Relaxed structures: P63mc CdSe(10-10) on Fm-3m Mg2Sn(111)

2 cells of CdSe(10-10) on 3 of Mg2Sn(111), with [1-213] along [1-21]; the film is strained by +1.4% and −4.7% in the plane and +2.0% along its normal. The learned potential PET-MAD placed the film on the substrate, for up to three pairs of terminations. DFT then relaxed up to 6 Å on each side of the interface, with the rest of the substrate held and the rest of the film rigid, and the same atoms of each slab alone.

The strained slab of P63mc CdSe(10-10) alone (24 Cd and 24 Se atoms), relaxed in r2SCAN+rVV10:
48
Lattice="0 8.2516 0 -7.1461 -4.1258 0 0 0 34.56" pbc="T T F"
Se -2.588 2.515 6.837
Se -6.16 4.579 6.836
Cd -4.985 -1.642 7.739
Cd -1.411 4.544 7.741
Cd -1.147 0.884 8.278
Cd -4.719 2.95 8.278
Se -6.073 0.6 8.461
Se -2.5 6.787 8.463
Se -0.702 1.645 10.815
Se -4.275 3.708 10.815
Cd -6.527 -0.192 10.953
Cd -2.956 5.996 10.954
Se -4.255 -0.378 12.241
Cd -2.929 1.912 12.195
Cd -6.502 3.975 12.195
Se -0.682 5.811 12.241
Se -6.039 -3.474 14.672
Cd -4.718 -1.18 14.719
Se -2.465 2.715 14.672
Cd -1.145 5.009 14.719
Cd -1.142 0.881 16.018
Cd -4.715 2.944 16.018
Se -2.468 -1.41 16.064
Se -6.041 0.653 16.064
Cd -6.504 -0.148 18.541
Se -0.679 1.683 18.495
Se -4.252 3.746 18.495
Cd -2.931 6.04 18.541
Cd -2.929 1.912 19.841
Cd -6.502 3.975 19.841
Se -4.255 -0.378 19.887
Se -0.682 5.811 19.887
Se -6.039 -3.474 22.318
Se -2.465 2.715 22.318
Cd -4.718 -1.18 22.364
Cd -1.145 5.009 22.364
Cd -1.166 0.838 23.605
Cd -4.739 2.901 23.605
Se -6.064 0.615 23.745
Se -2.49 6.804 23.745
Se -0.711 1.63 26.097
Se -4.285 3.693 26.097
Cd -6.504 -0.145 26.281
Cd -2.931 6.044 26.281
Cd -3.196 1.451 26.82
Cd -6.769 3.514 26.82
Se -4.372 -0.578 27.724
Se -0.798 5.611 27.724
